Relaxed structures: Pm-3m TiIr3(100) on Pnma CaSnO3(010)

2 cells of TiIr3(100) on 1 of CaSnO3(010), with [01-1] along [001]; the film is strained by +4.6% and +1.4% in the plane and −2.5% along its normal. The learned potential PET-MAD placed the film on the substrate, for up to three pairs of terminations. DFT then relaxed up to 6 Å on each side of the interface, with the rest of the substrate held and the rest of the film rigid, and the same atoms of each slab alone.

The interface (10 Ca, 18 Ir, 30 O, 10 Sn and 6 Ti atoms), relaxed in r2SCAN+rVV10:
74
Lattice="5.5101 0 0 0 5.6828 0 0 0 43.2" pbc="T T F"
O 3.226 2.615 6.971
O 5.038 5.455 6.972
Ca 2.883 0.353 7.16
Ca 5.385 3.196 7.161
O 1.038 1.751 8.537
O 1.718 4.591 8.537
Sn 0.018 0.011 8.929
Sn 2.738 2.852 8.928
O 3.804 1.102 9.349
O 4.463 3.944 9.35
O 0.571 0.222 10.903
Ca 5.439 2.531 10.917
O 2.184 3.063 10.903
Ca 2.826 5.372 10.917
O 3.842 1.141 12.446
O 4.423 3.982 12.446
Sn 0 0 12.871
Sn 2.755 2.841 12.871
O 1.087 1.7 13.297
O 1.668 4.542 13.297
Ca 2.678 0.306 14.843
O 3.325 2.624 14.843
Ca 0.077 3.147 14.843
O 4.94 5.465 14.843
O 1.087 1.7 16.389
O 1.668 4.542 16.389
Sn 0 0 16.814
Sn 2.755 2.841 16.814
O 3.842 1.141 17.239
O 4.423 3.982 17.239
O 0.57 0.218 18.785
Ca 5.433 2.535 18.785
O 2.185 3.059 18.785
Ca 2.832 5.377 18.785
O 3.834 1.136 20.352
O 4.425 3.989 20.357
Sn 0.001 0.009 20.755
Sn 2.754 2.853 20.762
O 1.068 1.726 21.094
O 1.677 4.568 21.091
Ca 2.713 0.329 22.584
Ca 0.059 3.133 22.666
O 3.369 2.597 22.751
O 4.905 5.472 22.78
O 1.216 1.608 23.928
O 1.668 4.473 23.901
Sn 0.235 5.671 24.636
Sn 2.638 2.891 24.695
O 4.69 3.574 25.03
O 3.356 0.831 25.494
Ti 4.869 3.544 26.879
Ti 2.233 0.738 27.007
Ir 4.951 0.674 26.986
Ir 2.113 3.495 27.184
Ir 3.543 2.086 28.824
Ir 0.735 4.971 28.84
Ir 3.533 4.956 28.815
Ir 0.736 2.063 28.859
Ti 2.134 0.669 30.742
Ir 2.148 3.518 30.732
Ti 4.916 3.521 30.749
Ir 4.886 0.678 30.756
Ir 0.762 2.1 32.586
Ir 3.516 2.099 32.586
Ir 0.761 4.94 32.586
Ir 3.517 4.941 32.586
Ti 2.142 0.683 34.496
Ir 4.894 0.676 34.502
Ir 2.139 3.517 34.502
Ti 4.897 3.524 34.496
Ir 0.765 2.093 36.223
Ir 3.521 2.103 36.222
Ir 0.766 4.945 36.222
Ir 3.52 4.934 36.223

The strained slab of Pm-3m TiIr3(100) alone (18 Ir and 6 Ti atoms), relaxed in r2SCAN+rVV10:
24
Lattice="5.5101 0 0 0 5.6828 0 0 0 22.4" pbc="T T F"
Ir 4.916 0.672 6.628
Ir 2.161 3.514 6.628
Ti 2.159 0.678 6.735
Ti 4.914 3.519 6.735
Ir 0.783 2.095 8.418
Ir 3.538 2.095 8.418
Ir 0.783 4.936 8.418
Ir 3.538 4.936 8.418
Ir 4.916 0.675 10.335
Ir 2.161 3.516 10.335
Ti 2.16 0.676 10.357
Ti 4.915 3.517 10.357
Ir 0.784 2.095 12.174
Ir 3.537 2.095 12.174
Ir 0.782 4.936 12.174
Ir 3.538 4.937 12.174
Ti 2.163 0.679 14.085
Ir 4.915 0.672 14.091
Ir 2.16 3.513 14.091
Ti 4.918 3.52 14.085
Ir 0.786 2.089 15.812
Ir 3.542 2.099 15.811
Ir 0.787 4.941 15.811
Ir 3.541 4.93 15.812

The interface (10 Ca, 18 Ir, 30 O, 10 Sn and 6 Ti atoms), relaxed in r2SCAN+rVV10:
74
Lattice="5.5101 0 0 0 5.6828 0 0 0 43.2" pbc="T T F"
O 3.226 2.615 6.932
O 5.038 5.455 6.934
Ca 2.883 0.353 7.122
Ca 5.385 3.196 7.122
O 1.038 1.751 8.498
O 1.718 4.591 8.499
Sn 0.018 0.011 8.89
Sn 2.738 2.852 8.89
O 3.804 1.102 9.311
O 4.463 3.944 9.311
O 0.571 0.222 10.865
Ca 5.439 2.531 10.878
O 2.184 3.063 10.865
Ca 2.826 5.372 10.878
O 3.842 1.141 12.407
O 4.423 3.982 12.407
Sn 0 0 12.833
Sn 2.755 2.841 12.833
O 1.087 1.7 13.258
O 1.668 4.542 13.258
Ca 2.678 0.306 14.804
O 3.325 2.624 14.804
Ca 0.077 3.147 14.804
O 4.94 5.465 14.804
O 1.087 1.7 16.35
O 1.668 4.542 16.35
Sn 0 0 16.776
Sn 2.755 2.841 16.776
O 3.842 1.141 17.201
O 4.423 3.982 17.201
O 0.57 0.218 18.747
Ca 5.433 2.535 18.747
O 2.185 3.059 18.747
Ca 2.832 5.377 18.747
O 3.836 1.136 20.306
O 4.427 3.991 20.317
Sn 0.003 0.012 20.722
Sn 2.757 2.852 20.714
O 1.075 1.726 21.066
O 1.678 4.564 21.071
Ca 2.714 0.331 22.56
Ca 0.065 3.145 22.63
O 3.371 2.593 22.689
O 4.926 5.49 22.745
O 1.183 1.635 23.934
O 1.681 4.482 23.909
Sn 2.682 2.892 24.622
Sn 0.239 5.663 24.642
O 4.618 3.712 24.951
O 3.349 1.023 25.422
Ir 4.734 0.694 26.938
Ir 2.018 0.649 27.01
Ir 4.739 3.592 26.991
Ir 1.99 3.521 27.114
Ti 0.604 2.051 28.75
Ir 3.406 2.151 28.791
Ir 0.569 5.006 28.78
Ti 3.389 4.979 28.809
Ir 1.992 0.713 30.682
Ir 4.751 0.705 30.692
Ir 1.99 3.548 30.685
Ir 4.742 3.542 30.697
Ti 0.612 2.126 32.483
Ti 3.367 4.967 32.483
Ir 3.37 2.121 32.554
Ir 0.615 4.962 32.554
Ir 1.995 0.701 34.442
Ir 4.749 0.699 34.442
Ir 1.994 3.54 34.442
Ir 4.75 3.542 34.442
Ti 0.615 2.129 36.164
Ti 3.37 4.971 36.164
Ir 3.375 2.117 36.266
Ir 0.62 4.959 36.266

The strained slab of Pm-3m TiIr3(100) alone (18 Ir and 6 Ti atoms), relaxed in r2SCAN+rVV10:
24
Lattice="5.5101 0 0 0 5.6828 0 0 0 22.4" pbc="T T F"
Ir 2.024 0.743 6.577
Ir 4.78 0.742 6.577
Ir 2.025 3.584 6.577
Ir 4.779 3.585 6.577
Ti 0.646 2.165 8.313
Ir 3.403 2.163 8.336
Ir 0.647 5.005 8.336
Ti 3.401 5.007 8.313
Ir 2.024 0.744 10.235
Ir 4.779 0.743 10.234
Ir 2.024 3.584 10.234
Ir 4.779 3.585 10.235
Ti 0.644 2.167 12.029
Ti 3.399 5.008 12.029
Ir 3.402 2.163 12.099
Ir 0.647 5.004 12.099
Ir 2.027 0.743 13.988
Ir 4.781 0.741 13.987
Ir 2.026 3.582 13.987
Ir 4.782 3.584 13.988
Ti 0.647 2.171 15.709
Ti 3.402 5.012 15.709
Ir 3.407 2.159 15.812
Ir 0.652 5 15.812

The interface (10 Ca, 18 Ir, 30 O, 10 Sn and 6 Ti atoms), relaxed in r2SCAN+rVV10:
74
Lattice="5.5101 0 0 0 5.6828 0 0 0 43.2" pbc="T T F"
O 3.768 1.106 6.782
O 4.495 3.949 6.781
Sn 5.419 0.029 7.193
Sn 2.847 2.871 7.192
O 1.173 1.613 7.531
O 1.582 4.454 7.532
Ca 2.654 0.288 9.064
O 3.332 2.624 9.146
Ca 0.101 3.129 9.064
O 4.933 5.465 9.147
O 1.091 1.69 10.65
O 1.663 4.531 10.651
Sn 2.755 2.835 11.105
Sn 0 5.676 11.106
O 3.842 1.141 11.529
O 4.423 3.982 11.529
O 0.57 0.218 13.075
Ca 5.433 2.535 13.075
O 2.185 3.059 13.075
Ca 2.832 5.377 13.075
O 3.842 1.141 14.62
O 4.423 3.982 14.62
Sn 0 0 15.046
Sn 2.755 2.841 15.046
O 1.087 1.7 15.471
O 1.668 4.542 15.471
Ca 2.678 0.306 17.017
O 3.325 2.624 17.017
Ca 0.077 3.147 17.017
O 4.94 5.465 17.017
O 1.087 1.7 18.563
O 1.668 4.542 18.563
Sn 0 0 18.988
Sn 2.755 2.841 18.988
O 3.842 1.141 19.414
O 4.423 3.982 19.414
Ca 5.44 2.531 20.938
Ca 2.826 5.373 20.938
O 0.556 0.204 20.959
O 2.2 3.046 20.959
O 3.85 1.124 22.564
O 4.417 3.965 22.564
Sn 2.73 2.826 22.934
Sn 0.027 5.668 22.934
O 1.085 1.683 23.285
O 1.672 4.524 23.285
Ca 2.813 0.254 24.699
Ca 5.455 3.095 24.698
O 3.139 2.647 24.977
O 5.13 5.49 24.978
Ti 2.803 2.764 26.927
Ti 5.465 5.6 26.928
Ir 0.116 2.696 27.348
Ir 2.643 5.535 27.349
Ir 4.126 1.282 28.941
Ir 4.143 4.123 28.943
Ir 1.377 1.274 29.089
Ir 1.381 4.116 29.09
Ti 2.77 2.701 30.906
Ir 5.499 2.698 30.923
Ir 2.77 5.54 30.923
Ti 5.5 5.543 30.906
Ir 1.379 1.276 32.763
Ir 4.135 1.277 32.763
Ir 1.38 4.119 32.763
Ir 4.134 4.118 32.763
Ir 0.001 2.695 34.679
Ti 2.76 2.702 34.673
Ti 0.005 5.543 34.673
Ir 2.756 5.537 34.679
Ir 1.384 1.281 36.399
Ir 4.138 1.271 36.4
Ir 1.383 4.112 36.4
Ir 4.139 4.122 36.399
